Relaxed surfaces of Ru3Ge7 (Im-3m)

Miller indices refer to the conventional cell with roughly a = 8.6 Å. A slab's termination, or an adsorbate's site, needn't be the most stable one. Unless it was free, the lattice is the bulk crystal's, which may come from another functional.

A (111) slab (70 Ge and 30 Ru atoms), relaxed in PBEsol:
100
Lattice="12.2146 0 0 6.1073 10.5781 0 0 0 26.7336" pbc="T T F"
Ge 0 0 7.442
Ru 2.186 1.262 8.012
Ru 10.029 1.262 8.012
Ru 6.107 8.054 8.012
Ge 12.215 4.879 8.074
Ge 10.332 8.139 8.074
Ge 14.097 8.139 8.074
Ge 4.492 0.761 8.45
Ge 7.723 0.761 8.45
Ge 2.905 3.509 8.45
Ge 9.31 3.509 8.45
Ge 4.52 6.308 8.45
Ge 7.694 6.308 8.45
Ge 12.215 2.346 8.782
Ru 10.135 5.851 8.836
Ru 14.295 5.851 8.836
Ge 8.139 9.405 8.782
Ge 16.29 9.405 8.782
Ru 12.215 9.454 8.836
Ge 12.215 7.052 9.667
Ge 6.107 3.526 9.846
Ru 6.107 1.117 10.39
Ru 4.021 4.731 10.39
Ru 8.194 4.731 10.39
Ge 1.981 1.144 10.455
Ge 10.233 1.144 10.455
Ge 6.107 8.29 10.455
Ge 10.683 4.422 10.876
Ge 13.747 4.422 10.876
Ge 9.171 7.04 10.876
Ge 15.258 7.04 10.876
Ge 10.703 9.694 10.876
Ge 13.726 9.694 10.876
Ge 4.105 2.37 11.345
Ge 8.109 2.37 11.345
Ru 12.215 2.414 11.3
Ge 6.107 5.838 11.345
Ru 8.198 9.371 11.3
Ru 16.231 9.371 11.3
Ge 0 0 12.043
Ge 12.215 7.052 12.227
Ge 6.107 1.222 12.927
Ru 12.215 4.634 12.878
Ge 4.112 4.678 12.927
Ge 8.103 4.678 12.927
Ru 10.121 8.261 12.878
Ru 14.309 8.261 12.878
Ge 3.048 0 13.367
Ge 9.166 0 13.367
Ge 1.524 2.64 13.367
Ge 10.69 2.64 13.367
Ge 4.583 7.938 13.367
Ge 7.631 7.938 13.367
Ge 10.219 5.9 13.806
Ge 14.21 5.9 13.806
Ge 12.215 9.356 13.806
Ru 4.013 2.317 13.855
Ru 8.201 2.317 13.855
Ru 6.107 5.944 13.855
Ge 6.107 3.526 14.507
Ge 0 0 14.691
Ru 2.091 1.207 15.433
Ru 10.124 1.207 15.433
Ge 12.215 4.74 15.388
Ru 6.107 8.164 15.433
Ge 10.212 8.208 15.388
Ge 14.217 8.208 15.388
Ge 4.596 0.885 15.857
Ge 7.619 0.885 15.857
Ge 3.064 3.538 15.857
Ge 9.151 3.538 15.857
Ge 4.575 6.156 15.857
Ge 7.639 6.156 15.857
Ge 12.215 2.288 16.279
Ru 10.128 5.847 16.343
Ru 14.301 5.847 16.343
Ge 8.089 9.434 16.279
Ge 16.341 9.434 16.279
Ru 12.215 9.462 16.343
Ge 12.215 7.052 16.887
Ge 6.107 3.526 17.067
Ru 6.107 1.124 17.897
Ru 4.027 4.727 17.897
Ru 8.187 4.727 17.897
Ge 2.032 1.173 17.951
Ge 10.183 1.173 17.951
Ge 6.107 8.232 17.951
Ge 10.628 4.27 18.283
Ge 13.801 4.27 18.283
Ge 9.012 7.069 18.283
Ge 15.417 7.069 18.283
Ge 10.599 9.817 18.283
Ge 13.83 9.817 18.283
Ge 4.225 2.439 18.66
Ge 7.99 2.439 18.66
Ru 12.215 2.524 18.722
Ge 6.107 5.7 18.66
Ru 8.293 9.316 18.722
Ru 16.136 9.316 18.722
Ge 0 0 19.291

A (211) slab (42 Ge and 18 Ru atoms), relaxed in PBEsol:
60
Lattice="7.4799 0 0 0 12.2146 0 0 0 24.9981" pbc="T T F"
Ge 2.981 0.071 7.341
Ge 0.757 9.662 7.641
Ge 3.773 4.559 8.19
Ge 3.804 7.705 8.223
Ru 5.619 6.113 8.348
Ru 3.306 10.179 8.399
Ge 5.734 10.359 8.369
Ge 5.705 1.882 8.499
Ru 3.321 2.121 8.486
Ge 0.718 6.11 8.662
Ru 1.717 8.228 9.529
Ge 1.179 1.559 9.637
Ru 1.728 4.024 9.551
Ge 6.655 4.088 9.571
Ge 6.622 8.107 9.589
Ru 6.669 12.201 9.618
Ge 4.144 0.006 9.688
Ge 1.344 10.761 9.917
Ge 3.723 9.171 10.739
Ge 3.731 3.042 10.775
Ge 2.447 6.111 10.773
Ge 5.028 6.093 10.75
Ge 6.245 1.515 11.602
Ge 6.223 10.679 11.603
Ru 0.769 0.011 11.826
Ru 5.775 4.011 11.927
Ge 0.832 4.109 11.887
Ge 0.831 8.111 11.886
Ru 5.777 8.194 11.942
Ge 3.262 0.011 12.039
Ge 6.711 6.096 12.959
Ge 1.661 1.999 13.111
Ru 4.198 2.097 13.071
Ru 4.197 10.128 13.056
Ge 1.662 10.211 13.112
Ru 1.725 6.097 13.173
Ge 3.728 4.592 13.396
Ge 3.75 7.643 13.395
Ge 4.945 0.015 14.248
Ge 6.242 3.065 14.223
Ge 0.046 12.211 14.226
Ge 6.25 9.151 14.259
Ge 1.149 7.561 15.081
Ge 5.829 6.101 15.311
Ge 3.318 2.019 15.427
Ru 0.765 2.083 15.447
Ge 1.315 4.548 15.361
Ru 3.304 6.121 15.38
Ge 3.351 10.215 15.409
Ru 0.776 10.094 15.469
Ge 1.775 12.212 16.336
Ru 6.653 3.986 16.513
Ge 4.268 4.225 16.499
Ge 4.239 7.963 16.629
Ru 6.667 8.143 16.599
Ru 4.354 12.209 16.65
Ge 6.2 1.548 16.808
Ge 6.169 10.617 16.775
Ge 1.736 8.66 17.357
Ge 6.992 6.037 17.657

A (110) slab (56 Ge and 24 Ru atoms), relaxed in PBEsol:
80
Lattice="8.637 0 0 0 12.2146 0 0 0 26.6346" pbc="T T F"
Ge 6.478 3.054 7.437
Ge 6.478 9.161 7.437
Ru 4.456 2.163 8.21
Ru 8.5 3.945 8.21
Ru 8.5 8.27 8.21
Ru 4.456 10.052 8.21
Ge 3.101 0 8.35
Ge 5.722 0 8.365
Ge 1.218 6.107 8.35
Ge 7.234 6.107 8.365
Ge 0.07 1.643 8.898
Ge 4.249 4.464 8.898
Ge 4.249 7.751 8.898
Ge 0.07 10.571 8.898
Ru 1.414 0 10.241
Ru 7.321 0 10.226
Ru 2.904 6.107 10.241
Ru 5.634 6.107 10.226
Ge 2.958 2.018 10.26
Ge 5.767 1.998 10.323
Ge 1.361 4.089 10.26
Ge 7.188 4.109 10.323
Ge 1.361 8.126 10.26
Ge 7.188 8.105 10.323
Ge 2.958 10.196 10.26
Ge 5.767 10.217 10.323
Ge 0.033 1.5 11.803
Ge 4.285 4.607 11.803
Ge 4.285 7.607 11.803
Ge 0.033 10.714 11.803
Ge 2.937 0 12.237
Ge 1.382 6.107 12.237
Ge 5.758 0 12.262
Ge 7.197 6.107 12.262
Ru 4.325 2.094 12.361
Ru 8.631 4.014 12.361
Ru 8.631 8.201 12.361
Ru 4.325 10.121 12.361
Ge 2.159 3.054 13.303
Ge 6.478 3.054 13.331
Ge 2.159 9.161 13.303
Ge 6.478 9.161 13.331
Ru 0.006 2.094 14.274
Ru 4.312 4.014 14.274
Ru 4.312 8.201 14.274
Ru 0.006 10.121 14.274
Ge 1.44 0 14.373
Ge 7.255 0 14.398
Ge 2.879 6.107 14.373
Ge 5.7 6.107 14.398
Ge 4.352 1.5 14.831
Ge 8.604 4.607 14.831
Ge 8.604 7.607 14.831
Ge 4.352 10.714 14.831
Ge 1.449 1.998 16.312
Ge 2.87 4.109 16.312
Ge 2.87 8.105 16.312
Ge 1.449 10.217 16.312
Ru 3.003 0 16.408
Ru 5.733 0 16.393
Ge 7.276 2.018 16.374
Ge 5.68 4.089 16.374
Ru 1.316 6.107 16.408
Ru 7.223 6.107 16.393
Ge 5.68 8.126 16.374
Ge 7.276 10.196 16.374
Ge 4.388 1.643 17.736
Ge 8.567 4.464 17.736
Ge 8.567 7.751 17.736
Ge 4.388 10.571 17.736
Ge 1.403 0 18.269
Ge 7.419 0 18.284
Ge 2.915 6.107 18.269
Ge 5.536 6.107 18.284
Ru 0.137 2.163 18.425
Ru 4.181 3.945 18.425
Ru 4.181 8.27 18.425
Ru 0.137 10.052 18.425
Ge 2.159 3.054 19.198
Ge 2.159 9.161 19.198

A (321) slab (70 Ge and 30 Ru atoms), relaxed in PBEsol with the first 37 atoms held:
100
Lattice="7.4799 0 0 -2.4933 18.6581 0 0 0 26.7783" pbc="T T F"
Ge 4.181 8.939 11.152
Ge 5.792 0.39 11.827
Ru 3.279 0.493 11.916
Ge 4.181 12.815 11.897
Ru -0.786 12.944 11.853
Ge 3.74 2.999 12.066
Ge 1.247 7.663 12.066
Ru 5.772 4.455 12.58
Ge 3.74 5.997 12.643
Ge -0.076 10.662 12.643
Ge 2.57 10.662 12.643
Ge -1.247 15.326 12.643
Ge 1.688 16.895 12.573
Ge 0.806 4.429 12.714
Ru 4.201 16.869 12.707
Ge 1.247 13.66 13.22
Ge -1.247 18.325 13.22
Ru 1.708 2.173 13.371
Ru 3.279 8.38 13.434
Ge 5.792 8.509 13.389
Ge 6.674 2.276 13.46
Ge 5.792 12.384 14.135
Ge -0.806 6.151 14.206
Ru 1.708 6.28 14.161
Ru 3.279 12.487 14.224
Ge 3.74 1 14.375
Ge 3.74 14.993 14.375
Ge 4.181 10.231 14.881
Ru -1.708 16.449 14.888
Ge 2.417 3.998 14.952
Ge 5.063 3.998 14.952
Ge 1.247 8.663 14.952
Ru -0.786 10.205 15.015
Ge 0.806 16.423 15.022
Ge 3.74 17.992 14.952
Ge 3.74 6.997 15.529
Ge 1.247 11.661 15.529
Ru -1.568 13.76 7.439
Ge -1.163 16.239 7.546
Ge 0.811 13.747 7.557
Ge 4.027 10.402 8.034
Ru 0.665 17.773 7.985
Ge 1.318 0.675 8.122
Ge 0.472 5.226 8.135
Ge -0.841 11.532 8.125
Ru 1.628 11.558 8.103
Ge 3.298 17.717 8.218
Ge 3.683 13.058 8.423
Ru 4.268 15.459 8.752
Ru 0.846 2.996 8.878
Ge 5.857 8.068 8.867
Ge 1.739 15.664 8.888
Ge 3.232 3.206 8.962
Ge 3.252 6.949 9.513
Ge 4.189 0.832 9.586
Ru 6.73 0.928 9.557
Ru 0.799 7.104 9.553
Ge 1.23 9.586 9.603
Ge -1.256 14.284 9.792
Ge 6.184 3.34 10.142
Ru 3.235 11.145 10.262
Ge 1.256 12.635 10.348
Ge 0.039 17.337 10.346
Ge 1.671 4.874 10.42
Ru 4.182 4.887 10.41
Ge 4.949 17.302 10.357
Ge 5.755 11.046 10.489
Ge 1.239 1.655 10.945
Ge 6.298 6.256 10.894
Ru -0.753 8.801 11.084
Ru 0.797 15.047 11.114
Ge 3.331 15.132 11.085
Ge -0.839 14.209 15.643
Ru 5.794 1.722 15.746
Ge 0.86 1.843 15.73
Ru 1.67 14.171 15.743
Ge -0.756 18.178 16.435
Ge 0.881 5.755 16.48
Ru 5.79 5.853 16.54
Ru 1.704 18.27 16.469
Ge 6.196 8.375 16.61
Ge 3.72 12.978 16.631
Ge 6.807 3.621 17.049
Ge 3.348 9.769 17.141
Ge 2.49 16.067 17.072
Ge 3.699 1.966 17.16
Ru 0.848 9.794 17.197
Ge 5.084 15.828 17.236
Ru 1.904 3.567 17.302
Ge -1.186 11.242 17.307
Ge 6.439 0.08 17.566
Ge 3.702 5.117 17.756
Ru -1.762 13.603 17.917
Ge 0.63 13.601 17.917
Ru 4.209 7.577 18.01
Ge 1.747 7.703 18.062
Ge -0.809 6.889 18.711
Ge 1.87 11.418 18.682
Ru 4.268 11.615 18.661
Ge 4.586 9.411 19.456
